Relaxed structures: Si/Si0.6875Ge0.3125 on Si0.8125Ge0.1875(110)

Each layer is strained to the substrate's lattice, and an alloy is one quasirandom cell.

Bulk Si0.6875Ge0.3125, strained in its (110) plane (10 Ge and 22 Si atoms), relaxed in r2SCAN+rVV10:
32
Lattice="7.74 0 0 0 10.946 0 0 0 7.7805" pbc="T T T"
Si 1.951 4.124 0.977
Si 5.788 4.103 1.001
Si 3.873 5.451 0.977
Ge 7.737 5.498 0.981
Si 1.921 9.58 0.98
Si 5.819 9.576 0.976
Si 0.001 10.938 0.977
Si 3.869 10.906 1
Si 3.889 1.335 2.916
Si 7.72 1.357 2.885
Ge 1.934 2.728 2.913
Si 5.805 2.705 2.889
Si 0.004 6.876 2.938
Ge 3.867 6.871 2.886
Si 1.91 8.236 2.912
Si 5.83 8.231 2.915
Ge 5.843 4.095 4.834
Si 3.873 10.911 4.833
Ge 7.736 -0.001 4.859
Si 1.9 4.118 4.858
Si 0.021 5.517 4.856
Ge 3.85 5.468 4.86
Si 1.951 9.562 4.855
Si 5.789 9.557 4.859
Si 0.004 1.338 6.84
Ge 3.865 1.312 6.807
Ge 5.829 2.727 6.839
Ge 1.909 2.751 6.812
Si 0.001 6.871 6.789
Ge 3.871 6.865 6.841
Si 1.915 8.241 6.814
Si 5.826 8.236 6.81

A superlattice of the two layers (20 Ge and 108 Si atoms), relaxed in r2SCAN:
128
Lattice="7.74 0 0 0 10.946 0 0 0 30.8698" pbc="T T T"
Si 1.928 4.133 0.992
Si 5.811 4.134 0.995
Si 0.001 5.495 0.96
Si 3.869 5.466 1.005
Si 1.926 9.572 0.964
Si 5.814 9.575 0.959
Si 0.003 10.936 0.979
Si 3.867 10.911 0.98
Si -0.001 1.376 2.883
Si 3.87 1.373 2.871
Si 1.933 2.734 2.883
Si 5.806 2.735 2.886
Si 3.87 6.851 2.899
Si 7.739 6.851 2.884
Si 1.933 8.203 2.881
Si 5.806 8.207 2.878
Si 0 0 4.794
Si 3.869 0.003 4.791
Si 1.936 4.108 4.797
Si 5.803 4.107 4.8
Si 3.87 5.469 4.804
Si 7.739 5.466 4.791
Si 1.935 9.587 4.79
Si 5.804 9.588 4.789
Si 0 1.374 6.708
Si 3.869 1.374 6.708
Si 1.934 2.734 6.709
Si 5.804 2.733 6.712
Si -0.001 6.847 6.701
Si 3.869 6.848 6.71
Si 1.934 8.209 6.704
Si 5.804 8.209 6.703
Si 1.934 4.112 8.619
Si 5.805 4.111 8.621
Si 3.87 5.471 8.619
Si 7.739 5.472 8.615
Si 1.934 9.583 8.62
Si 5.805 9.583 8.619
Si -0.001 10.943 8.62
Si 3.869 10.943 8.621
Si 0 1.374 10.533
Si 3.869 1.376 10.534
Si 1.934 2.736 10.531
Si 5.805 2.735 10.533
Si -0.001 6.845 10.529
Si 3.87 6.847 10.528
Si 1.934 8.206 10.534
Si 5.805 8.207 10.533
Si 1.936 4.11 12.443
Si 5.803 4.111 12.445
Si 0 5.471 12.443
Si 3.869 5.471 12.436
Si 1.936 9.582 12.448
Si 5.803 9.586 12.446
Si 0 10.941 12.445
Si 3.869 10.943 12.445
Si 3.872 6.845 14.346
Si 7.737 6.866 14.339
Si 3.871 1.363 14.363
Si 7.739 1.374 14.354
Si 1.938 2.725 14.35
Si 5.802 2.726 14.352
Si 1.938 8.21 14.366
Si 5.801 8.212 14.361
Si 3.874 5.453 16.237
Si 1.958 4.1 16.252
Si 5.782 4.078 16.273
Ge 7.736 5.472 16.286
Si 1.93 9.59 16.281
Si 5.811 9.582 16.283
Si 3.873 10.937 16.285
Si 7.738 10.943 16.264
Si 3.89 1.332 18.223
Si 7.72 1.352 18.181
Ge 1.936 2.726 18.208
Si 5.803 2.703 18.181
Si 0.005 6.871 18.233
Ge 3.866 6.866 18.164
Si 1.912 8.24 18.209
Si 5.829 8.231 18.215
Ge 5.846 4.096 20.125
Ge 3.849 5.469 20.148
Si 3.874 10.904 20.134
Si 1.898 4.118 20.153
Si 0.023 5.522 20.158
Si 5.789 9.549 20.163
Si 1.951 9.556 20.158
Ge 7.736 10.941 20.156
Si 0.004 1.334 22.138
Ge 3.865 1.31 22.105
Ge 5.83 2.727 22.134
Ge 1.909 2.751 22.109
Si 0.001 6.869 22.093
Ge 3.871 6.862 22.138
Si 1.915 8.239 22.117
Si 5.827 8.233 22.114
Si 1.952 4.12 24.059
Si 5.789 4.1 24.081
Si 3.873 5.449 24.06
Ge 7.738 5.496 24.066
Si 1.922 9.579 24.061
Si 5.82 9.574 24.057
Si 0.001 10.936 24.057
Si 3.871 10.904 24.08
Si 3.891 1.33 25.996
Si 7.72 1.355 25.966
Ge 1.935 2.725 25.996
Si 5.805 2.703 25.969
Si 0.005 6.876 26.024
Ge 3.867 6.869 25.972
Si 1.91 8.237 25.992
Si 5.831 8.231 25.996
Ge 7.735 0 27.941
Si 1.898 4.116 27.942
Ge 5.847 4.092 27.916
Si 0.022 5.518 27.942
Si 1.95 9.561 27.935
Si 5.791 9.552 27.941
Si 3.875 10.91 27.916
Ge 3.85 5.466 27.952
Si 0.005 1.334 29.927
Ge 3.864 1.321 29.884
Ge 5.833 2.734 29.93
Ge 1.905 2.759 29.904
Si 0.003 6.851 29.891
Ge 3.868 6.865 29.938
Si 1.91 8.238 29.89
Si 5.831 8.23 29.891
